Relaxed structures from a DFT study of B at the coincidence interface of Cu(111) with two sheets of graphene

They can include metastable forms and reference structures, such as a clean host or a free molecule. Learned potentials proposed many of the starting structures, and made any amorphous part.

A periodic cell (BCu108), relaxed in r2SCAN+rVV10:
109
Lattice="10.6787 0 0 0 10.6787 0 0 0 10.6787" pbc="T T T"
B 1.772 1.774 1.772
Cu 3.706 1.771 1.773
Cu 7.111 1.774 1.772
Cu 10.517 1.778 1.771
Cu 5.363 3.578 1.772
Cu 8.857 3.58 1.772
Cu 1.773 3.709 1.771
Cu 7.11 5.348 1.772
Cu 3.577 5.368 1.771
Cu 10.647 5.366 1.773
Cu 1.772 7.114 1.772
Cu 5.345 7.115 1.772
Cu 8.878 7.113 1.772
Cu 3.575 8.862 1.771
Cu 7.113 8.88 1.772
Cu 10.645 8.86 1.773
Cu 1.77 10.519 1.773
Cu 5.365 10.648 1.772
Cu 8.86 10.65 1.772
Cu 5.364 1.774 3.577
Cu 8.859 1.774 3.578
Cu 3.562 3.565 3.562
Cu 7.111 3.566 3.565
Cu 10.661 3.562 3.563
Cu 5.337 5.34 3.558
Cu 8.886 5.339 3.559
Cu 1.771 5.367 3.577
Cu 3.564 7.114 3.564
Cu 7.111 7.114 3.559
Cu 10.659 7.114 3.565
Cu 1.771 8.861 3.576
Cu 5.338 8.888 3.558
Cu 8.886 8.888 3.56
Cu 3.562 10.662 3.563
Cu 7.112 10.661 3.565
Cu 10.66 10.664 3.563
Cu 1.773 1.771 3.705
Cu 7.112 1.774 5.345
Cu 5.337 3.561 5.338
Cu 8.886 3.561 5.339
Cu 3.558 5.34 5.337
Cu 7.111 5.34 5.337
Cu 10.664 5.339 5.337
Cu 1.772 7.114 5.345
Cu 5.337 7.114 5.337
Cu 8.886 7.114 5.337
Cu 3.558 8.888 5.338
Cu 7.111 8.888 5.337
Cu 10.664 8.888 5.338
Cu 5.337 10.666 5.338
Cu 8.886 10.666 5.338
Cu 3.576 1.774 5.365
Cu 10.647 1.774 5.365
Cu 1.772 3.577 5.364
Cu 1.772 10.649 5.365
Cu 1.772 1.774 7.112
Cu 5.345 1.774 7.112
Cu 8.878 1.775 7.111
Cu 3.564 3.566 7.111
Cu 7.111 3.562 7.111
Cu 10.659 3.567 7.112
Cu 1.773 5.347 7.111
Cu 5.337 5.34 7.111
Cu 8.885 5.34 7.111
Cu 3.559 7.114 7.111
Cu 7.111 7.114 7.111
Cu 10.664 7.113 7.111
Cu 1.771 8.88 7.112
Cu 5.337 8.888 7.112
Cu 8.886 8.888 7.111
Cu 3.563 10.661 7.111
Cu 7.112 10.666 7.112
Cu 10.658 10.661 7.112
Cu 3.575 1.774 8.857
Cu 7.111 1.775 8.877
Cu 10.646 1.774 8.858
Cu 1.772 3.579 8.857
Cu 5.337 3.562 8.885
Cu 8.885 3.561 8.885
Cu 3.559 5.34 8.885
Cu 7.111 5.34 8.886
Cu 10.664 5.34 8.885
Cu 1.772 7.113 8.878
Cu 5.336 7.114 8.886
Cu 8.886 7.113 8.886
Cu 3.559 8.889 8.885
Cu 7.112 8.888 8.886
Cu 10.665 8.888 8.886
Cu 1.771 10.651 8.859
Cu 5.337 10.666 8.884
Cu 8.886 10.666 8.885
Cu 1.771 1.778 10.518
Cu 5.364 1.774 10.645
Cu 8.859 1.775 10.645
Cu 1.772 5.366 10.646
Cu 1.772 8.861 10.646
Cu 3.562 3.563 10.66
Cu 7.11 3.567 10.658
Cu 10.66 3.566 10.659
Cu 5.337 5.339 10.663
Cu 8.885 5.34 10.664
Cu 3.564 7.114 10.658
Cu 7.111 7.114 10.664
Cu 10.659 7.113 10.659
Cu 5.337 8.889 10.664
Cu 8.885 8.888 10.664
Cu 3.562 10.665 10.66
Cu 7.112 10.661 10.658
Cu 10.66 10.663 10.661

A periodic cell (BCu107), relaxed in r2SCAN+rVV10:
108
Lattice="10.6787 0 0 0 10.6787 0 0 0 10.6787" pbc="T T T"
Cu 0.005 0.005 0.002
Cu 3.533 0.004 0.002
B 7.106 0.002 0.001
Cu 5.373 1.741 0.001
Cu 8.845 1.74 0.002
Cu 1.769 1.788 0.003
Cu 3.562 3.551 0.002
Cu 7.11 3.581 0.002
Cu 10.655 3.55 0.002
Cu 1.769 5.344 0.002
Cu 5.326 5.344 0.003
Cu 8.891 5.344 0.001
Cu 3.563 7.138 0.002
Cu 7.107 7.107 0.002
Cu 10.655 7.137 0.002
Cu 1.77 8.9 0.002
Cu 5.373 8.948 0.002
Cu 8.844 8.947 0.003
Cu 5.372 0.005 1.739
Cu 8.846 0.004 1.739
Cu 7.109 1.739 1.737
Cu 7.109 8.948 1.737
Cu 1.77 0.004 1.785
Cu 3.56 1.778 1.776
Cu 10.658 1.778 1.776
Cu 1.768 3.561 1.779
Cu 5.336 3.553 1.774
Cu 8.883 3.553 1.775
Cu 3.553 5.344 1.778
Cu 7.109 5.344 1.785
Cu 10.665 5.344 1.778
Cu 1.77 7.127 1.779
Cu 5.336 7.135 1.775
Cu 8.882 7.135 1.774
Cu 3.561 8.91 1.776
Cu 10.658 8.91 1.775
Cu 3.563 0.005 3.549
Cu 10.655 0.004 3.548
Cu 5.336 1.778 3.55
Cu 7.109 3.55 3.548
Cu 7.109 7.138 3.547
Cu 7.109 0.004 3.578
Cu 1.77 1.782 3.559
Cu 8.882 1.778 3.551
Cu 3.552 3.563 3.559
Cu 10.666 3.562 3.559
Cu 1.769 5.344 3.559
Cu 5.333 5.344 3.558
Cu 8.885 5.345 3.558
Cu 3.552 7.125 3.559
Cu 10.666 7.127 3.559
Cu 1.77 8.906 3.559
Cu 5.335 8.91 3.551
Cu 8.882 8.91 3.55
Cu 1.769 0.005 5.341
Cu 5.326 0.005 5.341
Cu 8.891 0.004 5.342
Cu 3.552 1.782 5.341
Cu 7.11 1.786 5.341
Cu 10.665 1.782 5.342
Cu 1.77 3.563 5.341
Cu 5.332 3.561 5.341
Cu 8.885 3.561 5.341
Cu 3.552 5.344 5.341
Cu 7.109 5.344 5.341
Cu 10.666 5.344 5.342
Cu 1.769 7.125 5.341
Cu 5.332 7.127 5.342
Cu 8.886 7.127 5.341
Cu 3.553 8.906 5.341
Cu 7.108 8.902 5.341
Cu 10.665 8.906 5.342
Cu 3.562 0.005 7.134
Cu 7.109 0.005 7.105
Cu 10.654 0.005 7.133
Cu 1.768 1.782 7.124
Cu 5.336 1.778 7.132
Cu 8.882 1.778 7.132
Cu 7.109 3.55 7.135
Cu 3.552 3.562 7.124
Cu 10.666 3.563 7.124
Cu 1.769 5.344 7.124
Cu 5.332 5.343 7.124
Cu 8.885 5.344 7.125
Cu 3.552 7.126 7.124
Cu 7.108 7.138 7.135
Cu 10.666 7.125 7.124
Cu 1.769 8.906 7.124
Cu 5.335 8.911 7.131
Cu 8.882 8.91 7.133
Cu 1.768 0.005 8.898
Cu 5.372 0.005 8.944
Cu 8.845 0.005 8.944
Cu 7.109 1.74 8.946
Cu 3.559 1.778 8.908
Cu 10.656 1.778 8.906
Cu 1.769 3.561 8.904
Cu 5.336 3.553 8.908
Cu 8.882 3.553 8.908
Cu 3.552 5.344 8.905
Cu 7.108 5.344 8.898
Cu 10.664 5.344 8.905
Cu 1.77 7.127 8.904
Cu 5.335 7.135 8.908
Cu 8.881 7.135 8.908
Cu 3.559 8.91 8.906
Cu 7.109 8.949 8.945
Cu 10.657 8.91 8.907

A periodic cell (BC52Cu84), relaxed in r2SCAN+rVV10 with the first 38 atoms held:
137
Lattice="7.5521 4.3602 0 -7.5521 4.3602 0 0 0 22.0995" pbc="T T T"
C -0.976 0.972 15.995
C 1.734 1.643 15.992
C 3.09 1.979 15.993
C -0.589 2.314 15.988
C 0.766 2.649 15.987
C -2.912 2.985 15.992
C -1.557 3.321 15.987
C 3.477 3.32 15.992
C -5.236 3.655 15.992
C 4.833 3.656 15.995
C -3.881 3.991 15.993
C 1.154 3.991 15.98
C 2.509 4.326 15.987
C -6.204 4.662 15.993
C -1.17 4.662 15.98
C 0.186 4.997 15.978
C 5.22 4.997 15.995
C -3.493 5.333 15.992
C -2.138 5.668 15.987
C 2.897 5.668 15.988
C 4.252 6.003 15.995
C 0.573 6.339 15.98
C 1.929 6.674 15.987
C -1.75 7.01 15.988
C -0.395 7.345 15.987
C -0.008 8.686 15.992
Cu -1.072 1.363 19.25
Cu 5.219 3.543 19.25
Cu 3.962 5.725 19.25
Cu 1.446 1.365 19.251
Cu -4.851 3.544 19.251
Cu -2.331 3.541 19.253
Cu 0.188 3.544 19.256
Cu 2.705 3.545 19.253
Cu -3.59 5.722 19.251
Cu -1.074 5.722 19.256
Cu 1.443 5.726 19.256
Cu 0.183 7.905 19.253
Cu -2.335 2.097 1.219
Cu 0.187 2.094 1.216
Cu 2.71 2.096 1.223
Cu -6.106 4.273 1.216
Cu -3.59 4.279 1.222
Cu -1.071 4.274 1.225
Cu 1.451 4.269 1.223
Cu 3.967 4.276 1.228
Cu 6.478 4.273 1.219
Cu 0.188 6.448 1.221
Cu -2.325 6.455 1.229
Cu 2.705 6.453 1.223
Cu -1.08 1.372 3.253
Cu 1.451 1.371 3.256
Cu 0.19 3.546 3.267
Cu 2.717 3.549 3.281
Cu 5.224 3.549 3.288
Cu -4.847 3.55 3.264
Cu -2.335 3.557 3.27
Cu -3.581 5.737 3.281
Cu -1.066 5.726 3.282
Cu 1.451 5.718 3.268
Cu 3.964 5.734 3.28
Cu 0.186 7.9 3.252
Cu 0.172 0.635 5.258
Cu -3.597 2.831 5.329
Cu -1.086 2.828 5.3
Cu 1.455 2.822 5.311
Cu -4.842 5.009 5.306
Cu -2.327 5.008 5.336
Cu 0.191 4.99 5.329
Cu 2.711 5.002 5.333
Cu 5.215 5.006 5.33
Cu -1.073 7.176 5.331
Cu 1.442 7.164 5.294
Cu 3.952 2.816 5.372
Cu 0.17 2.102 7.284
Cu -6.115 4.252 7.267
Cu 6.477 4.278 7.349
Cu -2.33 2.109 7.371
Cu -3.571 4.299 7.371
Cu -1.049 4.272 7.382
Cu 1.473 4.284 7.37
Cu 3.965 4.277 7.395
Cu 0.193 6.45 7.37
Cu -2.332 6.461 7.399
Cu 2.711 6.482 7.379
Cu 2.639 2.057 7.478
B 1.022 1.095 8.868
Cu -1.026 1.391 9.399
Cu 0.292 3.471 9.389
Cu -2.311 3.571 9.405
Cu 2.777 3.607 9.448
Cu 5.264 3.583 9.418
Cu -4.892 3.714 9.38
Cu -1.017 5.718 9.416
Cu 1.471 5.753 9.405
Cu 3.977 5.797 9.409
Cu 0.208 7.936 9.402
Cu -3.515 5.779 9.457
Cu 1.768 1.598 10.551
C 1.736 1.635 12.732
C -1.944 1.971 12.744
C -4.266 2.64 12.73
C -2.911 2.977 12.731
C 2.126 2.984 12.736
C 3.484 3.314 12.75
C -5.235 3.642 12.739
C -0.2 3.649 12.742
C 1.154 3.987 12.741
C -2.522 4.317 12.734
C -1.167 4.654 12.733
C 3.868 4.655 12.741
C -4.842 4.983 12.734
C 5.222 4.989 12.749
C -3.487 5.324 12.742
C 1.543 5.326 12.73
C 2.899 5.66 12.729
C -0.781 5.995 12.736
C 0.574 6.331 12.735
C -1.749 7.001 12.747
C 0.961 7.671 12.746
C 0.372 1.298 12.756
C -0.591 2.308 12.756
C 6.189 3.982 12.755
C -3.103 6.666 12.75
C -0.009 8.675 12.762
Cu 0.184 0.638 21.279
Cu -3.595 2.819 21.279
Cu -1.076 2.817 21.28
Cu 1.445 2.816 21.28
Cu 3.963 2.818 21.283
Cu -4.85 4.999 21.279
Cu -2.333 4.998 21.282
Cu 0.185 4.994 21.283
Cu 2.704 4.997 21.281
Cu 5.219 4.999 21.277
Cu -1.074 7.177 21.28
Cu 1.442 7.177 21.28

A periodic cell (BC52Cu83), relaxed in r2SCAN+rVV10 with the first 38 atoms held:
136
Lattice="7.5521 4.3602 0 -7.5521 4.3602 0 0 0 22.0995" pbc="T T T"
C -0.976 0.972 15.995
C 1.734 1.643 15.992
C 3.09 1.979 15.993
C -0.589 2.314 15.988
C 0.766 2.649 15.987
C -2.912 2.985 15.992
C -1.557 3.321 15.987
C 3.477 3.32 15.992
C -5.236 3.655 15.992
C 4.833 3.656 15.995
C -3.881 3.991 15.993
C 1.154 3.991 15.98
C 2.509 4.326 15.987
C -6.204 4.662 15.993
C -1.17 4.662 15.98
C 0.186 4.997 15.978
C 5.22 4.997 15.995
C -3.493 5.333 15.992
C -2.138 5.668 15.987
C 2.897 5.668 15.988
C 4.252 6.003 15.995
C 0.573 6.339 15.98
C 1.929 6.674 15.987
C -1.75 7.01 15.988
C -0.395 7.345 15.987
C -0.008 8.686 15.992
Cu -1.072 1.363 19.25
Cu 5.219 3.543 19.25
Cu 3.962 5.725 19.25
Cu 1.446 1.365 19.251
Cu -4.851 3.544 19.251
Cu -2.331 3.541 19.253
Cu 0.188 3.544 19.256
Cu 2.705 3.545 19.253
Cu -3.59 5.722 19.251
Cu -1.074 5.722 19.256
Cu 1.443 5.726 19.256
Cu 0.183 7.905 19.253
Cu -2.33 2.091 1.236
Cu 0.19 2.095 1.233
Cu 2.71 2.096 1.234
Cu -6.102 4.274 1.234
Cu -3.584 4.273 1.234
Cu -1.069 4.272 1.235
Cu 1.449 4.272 1.239
Cu 3.969 4.272 1.238
Cu 6.487 4.273 1.234
Cu -2.324 6.455 1.234
Cu 0.195 6.452 1.237
Cu 2.708 6.45 1.24
Cu -1.069 1.368 3.285
Cu 1.449 1.373 3.282
Cu -4.841 3.545 3.285
Cu -2.326 3.545 3.291
Cu 0.19 3.548 3.292
Cu 5.234 3.548 3.291
Cu 2.712 3.551 3.298
Cu -3.578 5.732 3.282
Cu -1.061 5.728 3.287
Cu 1.455 5.722 3.301
Cu 3.968 5.722 3.3
Cu 0.197 7.906 3.29
Cu 0.187 0.64 5.333
Cu -3.59 2.81 5.348
Cu -1.073 2.815 5.347
Cu 1.445 2.827 5.344
Cu 3.974 2.824 5.343
Cu -4.844 5.007 5.311
Cu -2.323 4.999 5.336
Cu -1.063 7.174 5.347
Cu 1.452 7.17 5.347
Cu 0.187 4.992 5.354
Cu 2.708 5.01 5.386
Cu 5.228 4.992 5.351
Cu -6.086 4.281 7.348
Cu -2.316 2.067 7.389
Cu 0.202 2.087 7.396
Cu 2.713 2.114 7.363
Cu -3.595 4.279 7.352
Cu -1.085 4.253 7.406
Cu 1.455 4.284 7.417
Cu 3.973 4.281 7.412
Cu 6.513 4.253 7.4
Cu -2.327 6.444 7.399
Cu 0.189 6.428 7.394
Cu 2.714 6.526 7.507
B -4.848 3.829 9.049
Cu -1.054 1.343 9.417
Cu 1.5 1.295 9.416
Cu -2.472 3.504 9.402
Cu 0.173 3.513 9.429
Cu 2.72 3.503 9.431
Cu 5.266 3.51 9.425
Cu -3.619 5.647 9.416
Cu -1.063 5.701 9.425
Cu 0.355 7.87 9.404
Cu 1.472 5.691 9.458
Cu 3.967 5.685 9.452
C 0.301 1.268 12.68
C 1.656 1.604 12.676
C -2.023 1.94 12.682
C -0.667 2.275 12.678
C -4.347 2.612 12.672
C -2.991 2.946 12.671
C 2.043 2.946 12.677
C 3.399 3.282 12.682
C -5.314 3.617 12.673
C -0.28 3.617 12.668
C 1.075 3.952 12.671
C 6.11 3.952 12.684
C -2.604 4.288 12.666
C -1.248 4.623 12.665
C 3.786 4.623 12.684
C -4.928 4.958 12.676
C 5.142 4.958 12.69
C -3.573 5.294 12.671
C 1.463 5.294 12.666
C 2.818 5.63 12.673
C -0.862 5.965 12.666
C 0.494 6.3 12.664
C -3.186 6.636 12.679
C -1.83 6.971 12.677
C 0.882 7.642 12.669
C -0.087 8.648 12.678
Cu 0.186 0.638 21.285
Cu -3.592 2.816 21.287
Cu -1.074 2.816 21.288
Cu 1.445 2.817 21.288
Cu 3.963 2.817 21.286
Cu -4.849 4.998 21.287
Cu -2.332 4.996 21.287
Cu 0.186 4.996 21.29
Cu 2.704 4.996 21.289
Cu 5.221 4.996 21.285
Cu -1.072 7.177 21.288
Cu 1.445 7.178 21.289

A periodic cell (BC52Cu83), relaxed in r2SCAN+rVV10 with the first 38 atoms held:
136
Lattice="7.5521 4.3602 0 -7.5521 4.3602 0 0 0 22.0995" pbc="T T T"
C -0.976 0.972 15.995
C 1.734 1.643 15.992
C 3.09 1.979 15.993
C -0.589 2.314 15.988
C 0.766 2.649 15.987
C -2.912 2.985 15.992
C -1.557 3.321 15.987
C 3.477 3.32 15.992
C -5.236 3.655 15.992
C 4.833 3.656 15.995
C -3.881 3.991 15.993
C 1.154 3.991 15.98
C 2.509 4.326 15.987
C -6.204 4.662 15.993
C -1.17 4.662 15.98
C 0.186 4.997 15.978
C 5.22 4.997 15.995
C -3.493 5.333 15.992
C -2.138 5.668 15.987
C 2.897 5.668 15.988
C 4.252 6.003 15.995
C 0.573 6.339 15.98
C 1.929 6.674 15.987
C -1.75 7.01 15.988
C -0.395 7.345 15.987
C -0.008 8.686 15.992
Cu -1.072 1.363 19.25
Cu 5.219 3.543 19.25
Cu 3.962 5.725 19.25
Cu 1.446 1.365 19.251
Cu -4.851 3.544 19.251
Cu -2.331 3.541 19.253
Cu 0.188 3.544 19.256
Cu 2.705 3.545 19.253
Cu -3.59 5.722 19.251
Cu -1.074 5.722 19.256
Cu 1.443 5.726 19.256
Cu 0.183 7.905 19.253
Cu -2.325 2.099 1.235
Cu 0.193 2.095 1.234
Cu 2.713 2.094 1.234
Cu -6.101 4.273 1.233
Cu -3.585 4.274 1.238
Cu -1.069 4.276 1.241
Cu 1.453 4.275 1.235
Cu 3.971 4.276 1.233
Cu 6.486 4.277 1.234
Cu -2.325 6.456 1.239
Cu 0.189 6.453 1.238
Cu 2.708 6.454 1.234
Cu -1.063 1.374 3.29
Cu 1.457 1.365 3.282
Cu -4.841 3.546 3.292
Cu -2.326 3.555 3.301
Cu 0.194 3.552 3.286
Cu 2.719 3.551 3.282
Cu 5.233 3.554 3.292
Cu -3.577 5.728 3.298
Cu -1.069 5.731 3.302
Cu 1.451 5.729 3.291
Cu 3.974 5.734 3.285
Cu 0.193 7.907 3.286
Cu 0.193 0.639 5.334
Cu -1.071 2.83 5.347
Cu 1.46 2.818 5.311
Cu 3.978 2.824 5.343
Cu -4.837 4.993 5.344
Cu 0.184 5.003 5.349
Cu 2.714 5.005 5.334
Cu 5.227 5.008 5.346
Cu 1.445 7.18 5.348
Cu -3.59 2.823 5.352
Cu -2.314 4.997 5.388
Cu -1.07 7.188 5.354
Cu 0.211 2.108 7.35
Cu 1.456 4.265 7.349
Cu -2.345 2.107 7.39
Cu 2.734 2.087 7.364
Cu -6.1 4.289 7.398
Cu -3.571 4.273 7.415
Cu 3.965 4.277 7.396
Cu 6.485 4.31 7.401
Cu -2.311 6.454 7.416
Cu 0.177 6.478 7.394
Cu 2.686 6.451 7.402
Cu -0.997 4.245 7.511
B 0.444 3.414 9.049
Cu -1.018 1.53 9.401
Cu 1.414 1.451 9.417
Cu -4.882 3.548 9.429
Cu 2.632 3.554 9.413
Cu 5.219 3.596 9.424
Cu 1.349 5.621 9.403
Cu 3.95 5.742 9.418
Cu -3.612 5.754 9.433
Cu 0.18 7.936 9.423
Cu -2.349 3.583 9.456
Cu -1.095 5.744 9.461
C 0.313 1.281 12.672
C 1.669 1.617 12.672
C -2.01 1.952 12.682
C -0.654 2.287 12.674
C -4.334 2.623 12.677
C -2.978 2.958 12.679
C 2.055 2.958 12.678
C 3.411 3.294 12.685
C -5.302 3.629 12.669
C -0.267 3.628 12.671
C 1.087 3.964 12.674
C 6.122 3.964 12.682
C -2.591 4.299 12.67
C -1.235 4.634 12.665
C 3.799 4.635 12.689
C -4.915 4.971 12.672
C 5.154 4.97 12.69
C -3.56 5.306 12.673
C 1.475 5.305 12.669
C 2.831 5.641 12.68
C -0.849 5.976 12.664
C 0.507 6.312 12.665
C -3.173 6.648 12.68
C -1.818 6.983 12.677
C 0.894 7.653 12.667
C -0.074 8.66 12.672
Cu 0.187 0.639 21.285
Cu -3.591 2.818 21.286
Cu -1.072 2.818 21.288
Cu 1.447 2.817 21.289
Cu 3.964 2.817 21.286
Cu -4.848 4.997 21.286
Cu -2.332 4.998 21.29
Cu 0.186 4.997 21.291
Cu 2.705 4.998 21.286
Cu 5.222 5 21.285
Cu -1.073 7.179 21.288
Cu 1.443 7.178 21.288

A periodic cell (BC52Cu83), relaxed in r2SCAN+rVV10 with the first 38 atoms held:
136
Lattice="7.5521 4.3602 0 -7.5521 4.3602 0 0 0 22.0995" pbc="T T T"
C -0.976 0.972 15.995
C 1.734 1.643 15.992
C 3.09 1.979 15.993
C -0.589 2.314 15.988
C 0.766 2.649 15.987
C -2.912 2.985 15.992
C -1.557 3.321 15.987
C 3.477 3.32 15.992
C -5.236 3.655 15.992
C 4.833 3.656 15.995
C -3.881 3.991 15.993
C 1.154 3.991 15.98
C 2.509 4.326 15.987
C -6.204 4.662 15.993
C -1.17 4.662 15.98
C 0.186 4.997 15.978
C 5.22 4.997 15.995
C -3.493 5.333 15.992
C -2.138 5.668 15.987
C 2.897 5.668 15.988
C 4.252 6.003 15.995
C 0.573 6.339 15.98
C 1.929 6.674 15.987
C -1.75 7.01 15.988
C -0.395 7.345 15.987
C -0.008 8.686 15.992
Cu -1.072 1.363 19.25
Cu 5.219 3.543 19.25
Cu 3.962 5.725 19.25
Cu 1.446 1.365 19.251
Cu -4.851 3.544 19.251
Cu -2.331 3.541 19.253
Cu 0.188 3.544 19.256
Cu 2.705 3.545 19.253
Cu -3.59 5.722 19.251
Cu -1.074 5.722 19.256
Cu 1.443 5.726 19.256
Cu 0.183 7.905 19.253
Cu -2.326 2.095 1.234
Cu 0.19 2.094 1.235
Cu 2.708 2.093 1.238
Cu -6.105 4.276 1.233
Cu -3.586 4.276 1.234
Cu -1.067 4.275 1.234
Cu 1.453 4.273 1.237
Cu 3.967 4.271 1.238
Cu 6.48 4.273 1.235
Cu -2.325 6.453 1.238
Cu 0.192 6.454 1.236
Cu 2.707 6.455 1.234
Cu -1.068 1.368 3.29
Cu 1.448 1.37 3.292
Cu 0.197 3.549 3.287
Cu 2.713 3.543 3.3
Cu 5.226 3.543 3.3
Cu -4.846 3.554 3.282
Cu -2.321 3.553 3.283
Cu -3.583 5.732 3.298
Cu -1.061 5.73 3.292
Cu 1.454 5.727 3.29
Cu 3.969 5.727 3.284
Cu 0.188 7.91 3.285
Cu 0.185 0.637 5.346
Cu -3.588 2.829 5.312
Cu -1.066 2.822 5.337
Cu -4.85 5.009 5.344
Cu -2.322 5.006 5.344
Cu 0.193 4.996 5.348
Cu 2.709 4.992 5.345
Cu 5.22 4.993 5.346
Cu 1.443 7.183 5.334
Cu 1.445 2.814 5.353
Cu 3.966 2.831 5.384
Cu -1.067 7.174 5.352
Cu 2.722 6.462 7.349
Cu -2.34 2.1 7.353
Cu 0.173 2.077 7.404
Cu 2.712 2.107 7.415
Cu -6.094 4.27 7.397
Cu -3.583 4.297 7.365
Cu -1.072 4.267 7.401
Cu 1.445 4.251 7.392
Cu 6.495 4.25 7.388
Cu 0.215 6.436 7.403
Cu -2.323 6.464 7.414
Cu 3.972 4.346 7.497
B 3.957 5.994 9.047
Cu -1.204 1.332 9.399
Cu 1.434 1.34 9.428
Cu -4.797 3.474 9.415
Cu -2.368 3.468 9.414
Cu 0.192 3.527 9.424
Cu 5.226 3.518 9.449
Cu -3.577 5.69 9.432
Cu -1.035 5.695 9.43
Cu 1.604 5.692 9.405
Cu 0.205 7.888 9.421
Cu 2.734 3.523 9.454
C 0.353 1.335 12.68
C 1.708 1.671 12.676
C -1.971 2.006 12.676
C -0.615 2.341 12.677
C -4.294 2.677 12.675
C -2.939 3.012 12.675
C 2.095 3.013 12.673
C 3.451 3.349 12.673
C -5.263 3.683 12.675
C -0.228 3.683 12.673
C 1.127 4.019 12.672
C 6.162 4.019 12.681
C -2.552 4.354 12.675
C 7.517 4.354 12.681
C -1.196 4.689 12.673
C 3.838 4.691 12.675
C -4.876 5.025 12.676
C 5.193 5.025 12.677
C -3.52 5.36 12.675
C 1.515 5.361 12.669
C 2.871 5.696 12.673
C -0.809 6.031 12.674
C 0.546 6.366 12.674
C -3.133 6.702 12.677
C -1.778 7.037 12.68
C 0.934 7.708 12.677
Cu 0.184 0.638 21.287
Cu -3.591 2.818 21.287
Cu -1.073 2.817 21.287
Cu 1.446 2.817 21.288
Cu 3.962 2.816 21.288
Cu -4.85 4.998 21.286
Cu -2.332 4.997 21.288
Cu 0.187 4.997 21.29
Cu 2.704 4.997 21.288
Cu 5.219 4.997 21.286
Cu -1.074 7.177 21.288
Cu 1.444 7.179 21.287

A periodic cell (BC52Cu83), relaxed in r2SCAN+rVV10 with the first 38 atoms held:
136
Lattice="7.5521 4.3602 0 -7.5521 4.3602 0 0 0 22.0995" pbc="T T T"
C -0.976 0.972 15.995
C 1.734 1.643 15.992
C 3.09 1.979 15.993
C -0.589 2.314 15.988
C 0.766 2.649 15.987
C -2.912 2.985 15.992
C -1.557 3.321 15.987
C 3.477 3.32 15.992
C -5.236 3.655 15.992
C 4.833 3.656 15.995
C -3.881 3.991 15.993
C 1.154 3.991 15.98
C 2.509 4.326 15.987
C -6.204 4.662 15.993
C -1.17 4.662 15.98
C 0.186 4.997 15.978
C 5.22 4.997 15.995
C -3.493 5.333 15.992
C -2.138 5.668 15.987
C 2.897 5.668 15.988
C 4.252 6.003 15.995
C 0.573 6.339 15.98
C 1.929 6.674 15.987
C -1.75 7.01 15.988
C -0.395 7.345 15.987
C -0.008 8.686 15.992
Cu -1.072 1.363 19.25
Cu 5.219 3.543 19.25
Cu 3.962 5.725 19.25
Cu 1.446 1.365 19.251
Cu -4.851 3.544 19.251
Cu -2.331 3.541 19.253
Cu 0.188 3.544 19.256
Cu 2.705 3.545 19.253
Cu -3.59 5.722 19.251
Cu -1.074 5.722 19.256
Cu 1.443 5.726 19.256
Cu 0.183 7.905 19.253
Cu -2.329 2.096 1.232
Cu 0.192 2.098 1.234
Cu 2.711 2.096 1.234
Cu -6.102 4.276 1.234
Cu -3.587 4.274 1.235
Cu -1.069 4.274 1.239
Cu 1.452 4.274 1.24
Cu 3.969 4.274 1.234
Cu 6.484 4.275 1.233
Cu -2.322 6.453 1.236
Cu 0.191 6.452 1.241
Cu 2.704 6.453 1.237
Cu -1.069 1.375 3.281
Cu 1.456 1.375 3.282
Cu -4.845 3.548 3.291
Cu 5.232 3.547 3.289
Cu -2.329 3.55 3.292
Cu 0.194 3.554 3.299
Cu 2.716 3.551 3.292
Cu -3.578 5.73 3.286
Cu -1.063 5.724 3.302
Cu 1.45 5.724 3.303
Cu 3.965 5.73 3.285
Cu 0.193 7.908 3.285
Cu 0.19 0.651 5.309
Cu -3.592 2.818 5.347
Cu -1.074 2.831 5.343
Cu 1.456 2.829 5.344
Cu 3.972 2.817 5.347
Cu -4.841 5.004 5.335
Cu 5.221 5.003 5.332
Cu -1.065 7.172 5.347
Cu 1.444 7.174 5.35
Cu -2.33 4.995 5.354
Cu 0.191 5.013 5.39
Cu 2.71 4.996 5.354
Cu 6.501 4.285 7.345
Cu -2.318 2.09 7.394
Cu 0.195 2.12 7.362
Cu 2.708 2.089 7.399
Cu -6.112 4.285 7.35
Cu -3.605 4.257 7.404
Cu -1.064 4.288 7.418
Cu 1.455 4.286 7.417
Cu 3.995 4.256 7.401
Cu -2.328 6.431 7.393
Cu 2.717 6.431 7.393
Cu 0.198 6.532 7.516
B 0.191 8.205 9.047
Cu -1.02 1.301 9.409
Cu 1.414 1.297 9.415
Cu -4.993 3.511 9.403
Cu -2.351 3.515 9.428
Cu 0.198 3.51 9.433
Cu 2.746 3.512 9.428
Cu 5.393 3.511 9.4
Cu -3.581 5.704 9.424
Cu 3.979 5.703 9.418
Cu -1.048 5.692 9.462
Cu 1.45 5.687 9.462
C 0.414 1.343 12.684
C 1.769 1.679 12.676
C -1.91 2.015 12.688
C -0.554 2.35 12.685
C -4.233 2.686 12.675
C -2.878 3.021 12.679
C 2.156 3.021 12.676
C 3.512 3.357 12.677
C -5.202 3.692 12.667
C -0.167 3.691 12.672
C 1.188 4.027 12.671
C 6.224 4.027 12.677
C -7.526 4.362 12.68
C -2.491 4.363 12.667
C -1.135 4.698 12.662
C 3.9 4.699 12.683
C -4.815 5.034 12.67
C 5.255 5.034 12.687
C -3.459 5.37 12.665
C 1.576 5.369 12.664
C 2.932 5.705 12.678
C -0.748 6.04 12.652
C 0.608 6.376 12.657
C -3.073 6.711 12.669
C -1.717 7.047 12.662
C 0.994 7.717 12.667
Cu 0.186 0.639 21.287
Cu -3.593 2.817 21.287
Cu -1.074 2.817 21.287
Cu 1.446 2.818 21.288
Cu 3.964 2.817 21.286
Cu -4.849 4.998 21.286
Cu -2.332 4.996 21.288
Cu 0.186 4.997 21.292
Cu 2.704 4.997 21.288
Cu 5.221 4.998 21.284
Cu -1.072 7.178 21.288
Cu 1.443 7.178 21.289
